Relaxed point defects in ZnSb2O6 (P42/mnm)

Each is one defect in a periodic cell, named by the atoms that it adds and removes. Nearby atoms may have rearranged, and its site needn't be the most stable one. Unless it was free, the lattice is the bulk crystal's, which may come from another functional.

One interstitial Sb atom (O60Sb21Zn10, charge +5), loosely relaxed in r2SCAN:
91
Lattice="-4.6817 0 -9.2949 -4.6817 -9.3635 0 -9.3635 4.6817 0" pbc="T T T"
O -15.338 -6.306 -9.293
Zn -13.145 -4.764 -9.29
Zn -9.47 -4.565 -9.283
O -7.963 -3.223 -9.29
O -12.551 1.423 -9.293
O -15.203 -3.818 -7.874
O -12.85 3.832 -7.88
O -10.236 -8.389 -7.666
Sb -11.694 -7.035 -7.699
O -8.476 -5.482 -7.68
O -10.419 -3.756 -7.659
Sb -7.027 -2.431 -7.715
Sb -11.683 -2.233 -7.726
Sb -16.427 -2.092 -7.665
O -8.317 -0.931 -7.681
O -13.023 -0.786 -7.662
O -15.063 0.794 -7.658
O -10.233 0.815 -7.698
Sb -11.649 2.102 -7.659
O -13.136 -5.656 -7.636
O -12.801 -3.192 -6.352
O -5.921 -1.462 -6.354
O -7.949 -7.899 -6.304
O -10.754 -6.101 -6.256
O -10.741 3.225 -6.298
Sb -14.076 -4.688 -6.196
Sb -9.441 -4.619 -6.166
O -8.025 -3.22 -6.215
O -15.35 -1.492 -6.205
O -10.716 -1.447 -6.216
Sb -9.28 -0.06 -6.192
Sb -14.04 0.007 -6.166
Sb -4.624 0.015 -6.209
O -7.934 1.4 -6.249
O -12.722 1.493 -6.202
Zn -11.65 -7.016 -4.671
O -14.977 -3.843 -4.65
O -5.646 -3.808 -4.665
Zn -11.794 -2.353 -4.686
O -3.664 -0.854 -4.706
O -10.239 0.848 -4.687
O -5.529 0.845 -4.653
Zn -7.067 -7.017 -4.628
O -13.097 -5.511 -4.649
O -8.503 -5.519 -4.647
O -10.37 -3.824 -4.593
Zn -7.021 -2.34 -4.649
O -8.392 -0.869 -4.629
O -13.156 -0.839 -4.61
Zn -11.603 2.361 -4.611
Sb -14.001 -4.664 -3.106
Sb -9.406 -4.69 -3.089
Sb -4.755 -4.618 -3.104
O -3.316 -3.231 -3.078
O -10.674 -1.482 -3.093
O -6.01 -1.457 -3.087
Sb -4.596 -0.06 -3.135
Sb -9.356 0.005 -3.128
O -8.047 1.504 -3.092
O -7.954 -7.95 -3.047
O -10.767 -6.135 -2.992
O -6.094 -6.087 -3.045
O -12.658 -3.211 -3.002
O -8.11 -3.212 -2.943
O -10.592 3.2 -2.946
O -5.575 -8.397 -1.65
Sb -7.018 -7.027 -1.599
O -8.474 -5.664 -1.645
O -3.803 -5.492 -1.595
O -5.721 -3.746 -1.615
Sb -2.349 -2.436 -1.57
Sb -7.006 -2.238 -1.584
Sb -11.746 -2.094 -1.638
O -3.62 -0.922 -1.643
O -8.333 -0.782 -1.636
O -10.373 0.797 -1.634
O -5.561 0.805 -1.622
Sb -6.97 2.101 -1.631
O -12.861 -5.526 -1.411
O -10.533 -3.814 -1.43
O -6.265 -6.041 0
Sb -11.669 -4.675 -0.001
O -12.722 -3.064 -0.003
O -7.99 -2.982 -0.002
O -1.365 -1.691 0
O -10.847 -1.413 -0.003
O -6.069 -1.449 -0.008
Zn -4.556 -0.109 -0.017
Zn -9.36 0.006 0.001
Zn -0.744 0.048 -0.009
O -3.108 1.375 -0.003

One interstitial Sb atom (O60Sb21Zn10, charge +3), loosely relaxed in r2SCAN:
91
Lattice="-4.6817 0 -9.2949 -4.6817 -9.3635 0 -9.3635 4.6817 0" pbc="T T T"
O -15.317 -6.349 -9.291
Zn -13.102 -4.805 -9.292
Zn -9.461 -4.568 -9.287
O -7.949 -3.232 -9.291
O -15.538 -1.391 -9.294
Zn -14.048 0.006 -9.293
O -12.854 3.837 -7.879
O -15.183 -3.802 -7.841
O -10.25 -8.406 -7.678
Sb -11.691 -7.053 -7.706
O -8.487 -5.482 -7.681
O -10.397 -3.736 -7.673
Sb -7.034 -2.416 -7.717
Sb -11.684 -2.233 -7.724
Sb -16.432 -2.09 -7.66
O -8.345 -0.945 -7.686
O -13.053 -0.817 -7.665
O -15.043 0.836 -7.663
O -10.234 0.815 -7.686
Sb -11.657 2.1 -7.66
O -13.119 -5.672 -7.635
O -7.954 -7.898 -6.293
O -10.755 -6.098 -6.259
O -12.76 -3.205 -6.342
O -5.958 -1.454 -6.342
O -10.751 3.223 -6.291
Sb -14.075 -4.684 -6.196
Sb -9.442 -4.616 -6.172
O -8.017 -3.232 -6.218
O -15.383 -1.449 -6.189
O -10.727 -1.432 -6.214
Sb -9.285 -0.061 -6.189
Sb -14.049 0.011 -6.169
Sb -4.628 0.005 -6.207
O -7.92 1.377 -6.245
O -12.712 1.463 -6.192
Zn -11.649 -7.015 -4.673
O -13.107 -5.531 -4.664
O -8.507 -5.524 -4.652
O -5.64 -3.792 -4.659
Zn -11.795 -2.349 -4.682
Zn -7.027 -2.341 -4.651
O -3.684 -0.879 -4.69
O -5.529 0.847 -4.653
O -10.232 0.861 -4.684
Zn -7.07 -7.023 -4.624
O -14.97 -3.826 -4.637
O -10.358 -3.803 -4.609
O -8.407 -0.882 -4.629
O -13.172 -0.846 -4.613
Zn -11.609 2.357 -4.613
O -7.951 -7.97 -3.051
Sb -14 -4.67 -3.106
Sb -9.403 -4.681 -3.094
Sb -4.759 -4.617 -3.102
O -3.313 -3.246 -3.072
O -10.702 -1.437 -3.106
O -6.029 -1.445 -3.089
Sb -4.605 -0.065 -3.131
Sb -9.36 0.01 -3.123
O -8.032 1.475 -3.102
O -10.769 -6.133 -3.003
O -6.104 -6.081 -3.044
O -12.655 -3.204 -3.011
O -8.075 -3.222 -2.956
O -10.635 3.213 -2.957
O -8.458 -5.672 -1.655
O -5.588 -8.405 -1.633
Sb -7.015 -7.044 -1.594
O -3.82 -5.495 -1.597
O -5.709 -3.73 -1.608
Sb -2.355 -2.422 -1.57
Sb -7.007 -2.241 -1.583
Sb -11.751 -2.087 -1.64
O -3.656 -0.939 -1.631
O -8.367 -0.82 -1.632
O -10.352 0.836 -1.625
O -5.567 0.805 -1.631
Sb -6.976 2.107 -1.631
O -10.508 -3.797 -1.456
O -12.861 -5.517 -1.413
O -6.258 -6.041 -0.001
Sb -11.61 -4.667 0.001
O -12.723 -3.054 -0.005
O -7.97 -3.019 -0.003
O -1.404 -1.632 0.001
O -6.086 -1.43 -0.007
Zn -4.567 -0.084 -0.014
Zn -0.573 0.03 -0.012
O -7.875 1.404 -0.002
O -3.142 1.39 -0.004

One interstitial Sb atom (O60Sb21Zn10, charge +1), loosely relaxed in r2SCAN:
91
Lattice="-4.6817 0 -9.2949 -4.6817 -9.3635 0 -9.3635 4.6817 0" pbc="T T T"
O -10.871 -1.377 -9.291
O -12.533 1.458 -9.265
O -15.639 -5.898 -9.203
O -6.163 -1.572 -9.248
Sb -16.515 -3.984 -7.943
Sb -16.119 -1.311 -7.785
O -10.258 -8.491 -7.675
Sb -11.663 -7.099 -7.747
O -13.088 -5.766 -7.672
O -8.596 -5.474 -7.677
O -14.595 -3.772 -7.667
O -10.311 -3.655 -7.677
Sb -7.155 -2.415 -7.744
Sb -11.719 -2.295 -7.74
O -13.206 -0.954 -7.66
O -8.466 -0.975 -7.691
O -15.212 0.618 -7.666
O -10.18 0.975 -7.689
Sb -11.61 2.258 -7.728
O -13.088 3.775 -7.697
O -10.811 -6.092 -6.256
O -6.073 -1.585 -6.304
O -10.833 -1.3 -6.279
O -7.858 1.301 -6.256
O -12.64 1.459 -6.266
O -10.828 3.424 -6.322
O -7.992 -8.204 -6.18
Sb -13.856 -4.76 -6.15
O -12.515 -3.318 -6.225
O -8.009 -3.299 -6.206
Sb -9.329 -0.016 -6.187
Sb -9.498 -4.624 -6.149
Sb -4.824 -0.103 -6.095
Sb -13.95 0.028 -6.07
O -6.02 -5.985 -5.959
Zn -7.071 -7.095 -4.658
O -8.552 -5.582 -4.664
O -14.868 -3.831 -4.691
Zn -11.687 -2.291 -4.67
O -10.211 0.941 -4.68
O -13.14 -5.685 -4.603
O -10.277 -3.737 -4.593
O -5.488 -3.714 -4.581
Zn -7.048 -2.401 -4.616
O -3.889 -0.994 -4.592
O -13.097 -0.863 -4.567
O -8.481 -0.919 -4.647
O -5.613 0.849 -4.588
Zn -6.995 2.296 -4.639
Zn -11.695 2.372 -4.618
O -7.959 -7.99 -3.063
Sb -14.055 -4.701 -3.104
Sb -9.374 -4.674 -3.074
O -12.631 -3.32 -3.118
O -10.78 -1.366 -3.101
Sb -9.361 0.02 -3.111
O -6.139 -6.063 -3.049
O -10.802 -6.042 -3.049
Sb -4.696 -4.691 -3.034
O -7.936 -3.314 -3.015
O -3.236 -3.341 -3.024
O -6.115 -1.389 -3.027
Sb -4.687 -0.022 -3.031
O -7.913 1.37 -3.05
O -10.828 3.304 -3.049
O -5.66 -8.434 -1.671
Sb -11.718 -2.347 -1.679
O -8.42 -0.933 -1.651
Sb -7.033 -7.036 -1.586
O -8.474 -5.685 -1.616
O -3.815 -5.685 -1.599
O -10.281 -3.727 -1.581
O -5.62 -3.711 -1.591
Sb -2.346 -2.385 -1.577
Sb -7.023 -2.314 -1.562
O -3.76 -0.984 -1.575
O -10.202 1.025 -1.633
O -5.579 0.992 -1.567
Sb -7.039 2.372 -1.591
O -8.53 3.68 -1.613
O -12.73 -3.369 -0.288
O -10.787 -1.227 -0.34
Zn -9.203 0.045 -0.091
Zn -0.297 -0.043 -0.102
O -6.16 -6.153 -0.007
Zn -9.111 -4.768 -0.016
Zn -4.83 -4.635 -0.011
O -3.253 -3.311 -0.03
O -7.877 -3.213 -0.009
Zn -4.656 -0.021 -0.008
O -3.166 1.379 -0.019

One interstitial Sb atom (O60Sb21Zn10, charge +4, atomic moments summing to 0.9 μB), loosely relaxed in r2SCAN:
91
Lattice="-4.6817 0 -9.2949 -4.6817 -9.3635 0 -9.3635 4.6817 0" pbc="T T T"
O -15.315 -6.337 -9.291
Zn -9.467 -4.56 -9.283
O -7.96 -3.221 -9.291
Zn -14.049 0.01 -9.293
O -12.555 1.413 -9.294
O -12.846 3.84 -7.886
O -15.19 -3.795 -7.844
O -10.241 -8.399 -7.675
Sb -11.698 -7.057 -7.697
O -8.49 -5.484 -7.684
O -10.42 -3.747 -7.666
Sb -7.03 -2.419 -7.716
Sb -11.692 -2.227 -7.723
Sb -16.433 -2.095 -7.665
O -8.334 -0.937 -7.679
O -13.041 -0.792 -7.665
O -15.06 0.809 -7.661
O -10.235 0.814 -7.69
Sb -11.653 2.107 -7.663
O -13.134 -5.673 -7.636
O -7.957 -7.893 -6.295
O -10.757 -6.105 -6.259
O -12.787 -3.193 -6.347
O -5.933 -1.461 -6.349
O -10.749 3.226 -6.295
Sb -14.077 -4.685 -6.201
Sb -9.448 -4.619 -6.168
O -8.025 -3.226 -6.22
O -15.369 -1.471 -6.199
O -10.729 -1.438 -6.213
Sb -9.289 -0.061 -6.186
Sb -14.048 0.011 -6.165
Sb -4.625 0.013 -6.207
O -7.928 1.383 -6.239
O -12.723 1.484 -6.201
Zn -11.651 -7.015 -4.669
O -13.099 -5.518 -4.661
O -5.65 -3.801 -4.66
Zn -11.794 -2.35 -4.683
Zn -7.029 -2.342 -4.652
O -3.677 -0.868 -4.699
O -5.534 0.846 -4.653
O -10.241 0.858 -4.686
Zn -7.066 -7.017 -4.628
O -8.507 -5.519 -4.648
O -14.975 -3.839 -4.646
O -10.367 -3.816 -4.6
O -8.404 -0.877 -4.626
O -13.165 -0.841 -4.611
Zn -11.612 2.356 -4.612
O -7.949 -7.97 -3.057
Sb -13.999 -4.668 -3.11
Sb -9.406 -4.686 -3.087
Sb -4.761 -4.621 -3.104
O -3.318 -3.239 -3.073
O -10.693 -1.457 -3.099
O -6.027 -1.449 -3.089
Sb -4.604 -0.063 -3.134
Sb -9.364 0.012 -3.126
O -8.042 1.495 -3.092
O -10.771 -6.132 -2.997
O -6.097 -6.092 -3.043
O -12.659 -3.206 -3.008
O -10.606 3.201 -2.953
O -8.099 -3.213 -2.949
O -8.469 -5.68 -1.653
O -5.577 -8.406 -1.639
Sb -7.02 -7.052 -1.603
O -3.819 -5.495 -1.592
O -5.728 -3.741 -1.611
Sb -2.351 -2.425 -1.571
Sb -7.015 -2.234 -1.585
Sb -11.752 -2.093 -1.638
O -3.642 -0.931 -1.639
O -8.353 -0.792 -1.633
O -10.37 0.812 -1.627
O -5.561 0.806 -1.627
Sb -6.972 2.11 -1.625
O -10.512 -3.792 -1.455
O -12.85 -5.52 -1.409
O -6.288 -6.026 -0.001
Zn -8.302 -4.802 0
Sb -11.603 -4.667 -0.001
O -12.717 -3.069 -0.005
O -7.994 -2.985 -0.002
O -1.385 -1.661 0
O -10.857 -1.4 -0.002
O -6.081 -1.439 -0.007
Zn -4.563 -0.101 -0.014
Zn -0.599 0.026 -0.009
O -3.126 1.378 -0.003

One interstitial Sb atom (O60Sb21Zn10, charge +2, atomic moments summing to 0.9 μB), loosely relaxed in r2SCAN:
91
Lattice="-4.6817 0 -9.2949 -4.6817 -9.3635 0 -9.3635 4.6817 0" pbc="T T T"
O -10.87 -1.376 -9.293
O -12.524 1.464 -9.272
O -15.638 -5.896 -9.203
O -6.164 -1.577 -9.246
Sb -16.529 -3.977 -7.929
Sb -16.119 -1.305 -7.783
O -10.256 -8.495 -7.672
Sb -11.664 -7.1 -7.746
O -13.091 -5.765 -7.672
O -8.595 -5.48 -7.675
O -14.623 -3.786 -7.675
O -10.31 -3.654 -7.672
Sb -7.157 -2.413 -7.744
Sb -11.714 -2.291 -7.741
O -8.466 -0.975 -7.686
O -13.205 -0.947 -7.659
O -15.208 0.621 -7.667
O -10.183 0.975 -7.687
Sb -11.606 2.258 -7.733
O -13.071 3.792 -7.704
O -10.811 -6.093 -6.258
O -6.065 -1.587 -6.311
O -10.834 -1.298 -6.277
O -7.86 1.301 -6.257
O -12.65 1.47 -6.282
O -10.838 3.427 -6.333
O -7.996 -8.201 -6.179
Sb -13.858 -4.763 -6.153
O -12.532 -3.309 -6.237
O -8.002 -3.3 -6.21
Sb -9.329 -0.016 -6.184
Sb -9.496 -4.625 -6.149
Sb -4.83 -0.1 -6.09
Sb -13.948 0.029 -6.071
O -6.013 -5.991 -5.969
Zn -7.065 -7.091 -4.652
O -8.554 -5.584 -4.663
O -14.868 -3.838 -4.694
Zn -11.69 -2.295 -4.673
O -10.211 0.943 -4.68
O -13.144 -5.685 -4.605
O -10.277 -3.742 -4.594
O -5.484 -3.715 -4.586
Zn -7.045 -2.4 -4.615
O -3.893 -0.99 -4.593
O -13.094 -0.86 -4.57
O -8.48 -0.915 -4.646
O -5.616 0.85 -4.584
Zn -7 2.296 -4.637
Zn -11.7 2.374 -4.617
O -7.959 -7.992 -3.061
Sb -14.055 -4.705 -3.104
Sb -9.371 -4.674 -3.075
O -12.631 -3.323 -3.115
O -10.781 -1.367 -3.103
Sb -9.363 0.02 -3.11
O -6.135 -6.067 -3.047
O -10.804 -6.042 -3.04
Sb -4.694 -4.693 -3.035
O -7.933 -3.315 -3.017
O -3.238 -3.338 -3.021
O -6.114 -1.385 -3.023
Sb -4.689 -0.018 -3.027
O -7.914 1.372 -3.041
O -10.827 3.302 -3.045
O -5.653 -8.435 -1.672
Sb -11.714 -2.35 -1.683
O -8.424 -0.936 -1.652
Sb -7.031 -7.038 -1.585
O -8.47 -5.684 -1.619
O -3.811 -5.687 -1.598
O -10.277 -3.727 -1.586
O -5.619 -3.713 -1.594
Sb -2.348 -2.386 -1.575
Sb -7.024 -2.315 -1.563
O -3.762 -0.981 -1.574
O -10.208 1.018 -1.632
O -5.582 1.005 -1.563
Sb -7.041 2.376 -1.591
O -8.526 3.678 -1.612
O -12.712 -3.385 -0.278
O -10.787 -1.242 -0.329
Zn -9.199 0.043 -0.094
Zn -0.304 -0.044 -0.103
O -6.158 -6.157 -0.006
Zn -9.101 -4.769 -0.02
Zn -4.833 -4.635 -0.01
O -3.253 -3.31 -0.026
O -7.876 -3.208 -0.004
Zn -4.654 -0.022 -0.006
O -3.162 1.377 -0.018

O in place of one Zn atom (O61Sb20Zn9, charge +2), loosely relaxed in r2SCAN:
90
Lattice="-4.6817 0 -9.2949 -4.6817 -9.3635 0 -9.3635 4.6817 0" pbc="T T T"
O -10.829 -6.113 -9.293
O -7.922 1.47 -9.293
Sb -11.736 -6.984 -7.755
Sb -11.675 2.316 -7.767
O -13.136 3.774 -7.773
O -10.305 -8.462 -7.75
O -13.142 -5.611 -7.672
O -8.419 -5.605 -7.699
O -10.284 -3.752 -7.691
O -14.994 -3.743 -7.685
Sb -16.396 -2.345 -7.701
Sb -11.704 -2.344 -7.745
Sb -7.005 -2.338 -7.703
O -13.125 -0.936 -7.693
O -8.407 -0.937 -7.69
O -14.989 0.916 -7.7
O -10.265 0.935 -7.679
O -7.976 -7.959 -6.253
O -10.74 -6.129 -6.281
O -12.639 -3.275 -6.267
O -10.767 -1.406 -6.274
O -7.895 1.373 -6.275
O -12.672 1.452 -6.295
O -10.823 3.309 -6.281
Sb -14.06 -4.662 -6.198
Sb -9.352 -4.68 -6.21
O -7.944 -3.275 -6.246
O -15.461 -1.413 -6.242
O -6.063 -1.409 -6.246
Sb -14.053 -0.004 -6.21
Sb -9.347 -0.017 -6.208
Sb -4.672 -0.007 -6.216
O -13.167 -5.575 -4.656
O -10.258 -3.805 -4.663
Zn -11.703 -2.333 -4.674
O -13.146 -0.869 -4.658
O -3.78 -0.892 -4.668
O -10.228 0.899 -4.664
O -5.545 0.886 -4.655
Zn -11.7 2.33 -4.672
Zn -7.017 2.336 -4.651
Zn -7.017 -7.018 -4.626
O -8.489 -5.581 -4.64
O -14.936 -3.8 -4.625
O -5.575 -3.814 -4.643
Zn -7.02 -2.35 -4.629
O -8.465 -0.882 -4.644
Sb -14.03 -4.693 -3.084
Sb -9.374 -4.669 -3.098
Sb -4.667 -4.68 -3.091
O -12.664 -3.268 -3.057
O -3.258 -3.272 -3.056
O -10.776 -1.407 -3.059
Sb -9.364 -0.005 -3.094
Sb -4.662 -0.021 -3.102
O -7.891 -7.997 -3.016
O -10.811 -6.067 -3.034
O -6.045 -6.141 -3.004
O -7.955 -3.28 -3.03
O -6.083 -1.409 -3.036
O -7.973 1.436 -3.025
O -10.743 3.275 -3.046
O -8.454 -5.614 -1.623
O -3.731 -5.598 -1.6
O -10.317 -3.748 -1.617
O -5.598 -3.749 -1.611
Sb -11.715 -2.344 -1.604
Sb -7.02 -2.341 -1.559
Sb -2.322 -2.339 -1.595
O -8.441 -0.936 -1.61
O -3.728 -0.942 -1.617
O -10.299 0.92 -1.605
O -5.578 0.93 -1.631
Sb -6.988 2.306 -1.551
O -8.401 3.776 -1.566
O -5.582 -8.464 -1.517
Sb -7.05 -6.994 -1.535
O -4.697 -9.332 0
O -10.796 -6.156 -0.009
Zn -9.375 -4.662 -0.004
Zn -4.676 -4.664 -0.003
O -12.625 -3.241 -0.003
O -7.906 -3.231 -0.005
O -3.179 -3.182 -0.003
O -10.86 -1.507 -0.005
O -6.135 -1.456 -0.004
O -1.419 -1.437 -0.003
Zn -9.362 -0.015 -0.005
Zn -4.67 -0.021 -0.005
O -7.89 1.429 -0.01

O in place of one Zn atom (O61Sb20Zn9, charge -2), loosely relaxed in r2SCAN:
90
Lattice="-4.6817 0 -9.2949 -4.6817 -9.3635 0 -9.3635 4.6817 0" pbc="T T T"
O -15.471 -6.183 -9.28
O -10.888 -6.081 -9.281
Zn -14.079 -4.68 -9.268
Zn -9.365 -4.719 -9.29
O -17.211 -3.245 -9.274
O -12.575 -3.232 -9.29
O -10.818 -1.457 -9.289
O -6.116 -1.532 -9.273
Zn -14.049 0.012 -9.286
Zn -9.362 0.007 -9.287
O -12.538 1.383 -9.282
O -8.153 1.632 -9.197
Sb -16.383 -2.361 -7.752
Sb -7.008 -2.345 -7.756
Sb -11.706 -7.03 -7.72
O -13.075 -5.568 -7.66
O -8.426 -5.625 -7.682
O -14.946 -3.741 -7.666
O -10.277 -3.738 -7.677
Sb -11.696 -2.353 -7.728
O -13.111 -0.961 -7.669
O -8.437 -0.937 -7.678
O -14.971 0.905 -7.659
O -10.343 0.896 -7.657
Sb -11.721 2.336 -7.723
O -13.083 3.695 -7.661
O -10.338 -8.391 -7.641
O -7.928 -7.968 -6.252
O -7.937 -3.284 -6.27
O -6.094 -1.423 -6.261
Sb -4.674 -0.01 -6.303
O -10.772 -6.059 -6.244
Sb -14.025 -4.69 -6.201
Sb -9.343 -4.69 -6.211
O -12.618 -3.269 -6.241
O -15.453 -1.427 -6.247
O -10.77 -1.409 -6.249
Sb -14.041 -0.022 -6.193
Sb -9.367 0.005 -6.203
O -12.62 1.359 -6.224
O -7.991 1.423 -6.235
O -10.73 3.244 -6.247
O -13.096 -5.636 -4.694
O -10.205 -3.766 -4.671
Zn -7.014 -2.336 -4.661
O -8.496 -0.907 -4.651
O -3.788 -0.895 -4.677
O -5.55 0.846 -4.681
Zn -6.971 -7.068 -4.627
O -8.467 -5.563 -4.644
O -14.848 -3.841 -4.623
O -5.563 -3.809 -4.633
Zn -11.671 -2.312 -4.64
O -13.188 -0.921 -4.618
O -10.248 0.877 -4.629
Zn -6.957 2.284 -4.648
Zn -11.698 2.351 -4.628
O -7.996 -7.92 -3.06
Sb -13.872 -4.796 -3.096
Sb -9.378 -4.66 -3.104
Sb -4.694 -4.692 -3.067
O -12.425 -3.375 -3.103
Sb -9.356 -0.013 -3.08
Sb -4.663 -0.018 -3.126
O -7.903 1.335 -3.052
O -10.739 -6.105 -3.044
O -6.175 -6.044 -2.988
O -7.937 -3.279 -3.043
O -3.263 -3.281 -3.013
O -10.767 -1.398 -3.007
O -6.087 -1.418 -3.045
O -10.763 3.32 -3.015
O -5.025 -8.133 -1.823
O -8.491 -5.562 -1.597
O -3.749 -5.636 -1.622
O -10.241 -3.719 -1.599
O -5.607 -3.737 -1.597
Sb -7.018 -2.342 -1.556
O -8.421 -0.95 -1.605
O -3.767 -0.949 -1.618
O -10.266 0.945 -1.62
O -5.594 0.909 -1.633
O -8.38 3.625 -1.632
Sb -7.164 -6.971 -1.502
Sb -11.716 -2.383 -1.536
Sb -2.313 -2.323 -1.528
Sb -7 2.303 -1.547
O -6.202 -8.608 -1.09
O -3.251 -3.261 -0.002
O -10.8 -1.428 -0.001

O in place of one Zn atom (O61Sb20Zn9, charge +1, atomic moments summing to 0.9 μB), loosely relaxed in r2SCAN:
90
Lattice="-4.6817 0 -9.2949 -4.6817 -9.3635 0 -9.3635 4.6817 0" pbc="T T T"
O -10.809 -6.118 -9.264
Zn -14.098 -4.645 -9.294
O -7.916 -3.271 -9.289
Zn -9.353 -0.016 -9.288
O -7.897 1.479 -9.286
Sb -11.723 -2.347 -7.76
Sb -7.01 -2.334 -7.76
Sb -11.731 -6.989 -7.705
O -13.127 -5.595 -7.702
O -8.446 -5.646 -7.692
O -15.045 -3.76 -7.683
O -10.309 -3.75 -7.687
O -13.166 -0.97 -7.705
O -8.437 -0.936 -7.679
O -14.999 0.883 -7.7
O -10.287 0.946 -7.69
Sb -11.708 2.357 -7.745
O -13.057 3.765 -7.676
Sb -16.392 -2.321 -7.634
O -5.743 0.894 -7.573
O -10.765 -6.075 -6.25
O -12.673 -3.276 -6.284
O -7.947 -3.287 -6.281
O -6.069 -1.454 -6.251
O -10.808 -1.393 -6.285
O -12.625 1.39 -6.265
O -7.978 -7.954 -6.227
Sb -14.055 -4.699 -6.211
Sb -9.36 -4.669 -6.213
O -15.447 -1.416 -6.198
Sb -4.645 -0.075 -6.223
Sb -14.039 0.009 -6.213
Sb -9.38 -0.002 -6.217
O -7.965 1.414 -6.245
O -10.749 3.253 -6.243
O -13.102 -5.617 -4.707
O -10.261 -3.785 -4.669
Zn -11.726 -2.339 -4.712
Zn -7.035 -2.349 -4.663
O -8.487 -0.896 -4.671
Zn -7.004 -7.053 -4.588
O -8.469 -5.562 -4.648
O -14.889 -3.847 -4.597
O -5.576 -3.804 -4.646
O -13.17 -0.883 -4.649
O -3.755 -0.916 -4.631
O -10.228 0.903 -4.645
O -5.492 0.858 -4.644
Zn -11.69 2.323 -4.636
Zn -6.949 2.28 -4.646
O -10.719 -6.12 -3.056
Sb -13.921 -4.816 -3.121
Sb -9.385 -4.663 -3.119
Sb -4.674 -4.661 -3.097
O -12.651 -3.284 -3.089
O -7.976 -3.269 -3.051
O -10.766 -1.393 -3.116
Sb -9.334 0.003 -3.106
Sb -4.643 -0.042 -3.082
O -6.057 -6.132 -2.986
O -3.251 -3.276 -3.025
O -6.107 -1.401 -3.038
O -7.893 1.354 -3.042
O -10.768 3.319 -2.992
O -7.817 -8.031 -2.949
Sb -11.696 -2.303 -1.686
O -8.344 3.684 -1.674
O -8.466 -5.558 -1.607
O -3.74 -5.615 -1.632
O -5.637 -3.765 -1.624
O -10.351 -3.743 -1.633
Sb -7.036 -2.344 -1.572
O -8.484 -0.975 -1.605
O -3.765 -0.981 -1.593
O -10.293 0.893 -1.619
O -5.543 0.938 -1.618
Sb -6.973 2.313 -1.559
O -5.377 -8.343 -1.451
Sb -7.089 -6.911 -1.503
Sb -2.322 -2.355 -1.523
O -4.663 -8.687 -0.258
O -12.811 -3.185 -0.116
O -10.791 -6.148 -0.007
Zn -4.688 -4.65 -0.007
O -7.924 -3.239 -0.017
O -10.933 -1.598 -0.002
O -6.157 -1.458 -0.014
O -1.465 -1.474 -0.002
Zn -9.352 0.022 -0.005
O -7.859 1.421 -0.009

O in place of one Zn atom (O61Sb20Zn9, charge -1, atomic moments summing to 0.9 μB), loosely relaxed in r2SCAN:
90
Lattice="-4.6817 0 -9.2949 -4.6817 -9.3635 0 -9.3635 4.6817 0" pbc="T T T"
O -15.46 -6.186 -9.277
Zn -9.358 -4.693 -9.292
Zn -14.116 -4.642 -9.264
O -12.589 -3.224 -9.29
O -10.816 -1.464 -9.293
O -6.127 -1.51 -9.282
O -15.469 -1.427 -9.282
Zn -14.036 0.012 -9.276
Zn -9.364 -0.003 -9.285
O -12.537 1.396 -9.28
O -8.118 1.62 -9.215
Sb -7.007 -2.338 -7.755
O -10.346 -8.406 -7.662
Sb -11.703 -7.031 -7.699
O -13.067 -5.567 -7.673
O -8.425 -5.613 -7.689
O -10.299 -3.753 -7.684
O -14.973 -3.747 -7.659
Sb -16.394 -2.35 -7.747
Sb -11.701 -2.349 -7.728
O -13.108 -0.951 -7.664
O -8.43 -0.928 -7.681
O -14.976 0.912 -7.66
O -10.33 0.904 -7.66
Sb -11.715 2.336 -7.713
O -13.062 3.708 -7.654
O -7.949 -3.271 -6.271
O -6.084 -1.422 -6.261
Sb -4.669 -0.01 -6.304
O -7.94 -7.953 -6.249
O -10.748 -6.076 -6.244
Sb -14.026 -4.692 -6.207
Sb -9.341 -4.683 -6.215
O -12.637 -3.264 -6.244
O -15.453 -1.431 -6.238
O -10.768 -1.415 -6.249
Sb -14.049 -0.016 -6.191
Sb -9.368 0.001 -6.202
O -12.629 1.367 -6.221
O -7.986 1.416 -6.235
O -10.719 3.244 -6.239
O -13.048 -5.649 -4.733
O -10.242 -3.764 -4.685
Zn -7.018 -2.333 -4.663
O -8.486 -0.898 -4.65
O -3.767 -0.885 -4.67
O -5.531 0.846 -4.672
Zn -6.933 2.259 -4.651
Zn -6.971 -7.07 -4.622
O -8.466 -5.546 -4.635
O -14.831 -3.865 -4.581
O -5.581 -3.822 -4.624
Zn -11.698 -2.311 -4.644
O -13.191 -0.914 -4.616
O -10.248 0.877 -4.631
Zn -11.697 2.345 -4.629
Sb -13.808 -4.862 -3.138
Sb -4.688 -4.686 -3.067
Sb -9.406 -4.629 -3.125
O -12.506 -3.338 -3.073
Sb -9.35 -0.005 -3.085
Sb -4.657 -0.036 -3.122
O -7.977 -7.916 -3.014
O -10.735 -6.1 -3.042
O -6.125 -6.119 -2.957
O -7.956 -3.264 -3.049
O -3.267 -3.274 -3.014
O -10.765 -1.396 -3.025
O -6.078 -1.427 -3.041
O -7.906 1.353 -3.047
O -10.716 3.297 -3.014
O -5.079 -8.248 -1.702
O -3.748 -5.627 -1.618
O -8.514 -5.496 -1.593
O -5.635 -3.763 -1.6
O -10.27 -3.71 -1.61
Sb -7.026 -2.34 -1.558
O -8.421 -0.943 -1.607
O -3.738 -0.94 -1.618
O -10.27 0.932 -1.613
O -5.582 0.904 -1.631
O -8.349 3.64 -1.624
Sb -7.227 -6.887 -1.486
Sb -11.692 -2.339 -1.537
Sb -2.307 -2.337 -1.533
Sb -6.982 2.295 -1.542
O -6.269 -8.706 -1.262
O -6.169 -6.138 -0.001
O -3.243 -3.253 -0.002
O -12.543 -3.209 -0.004
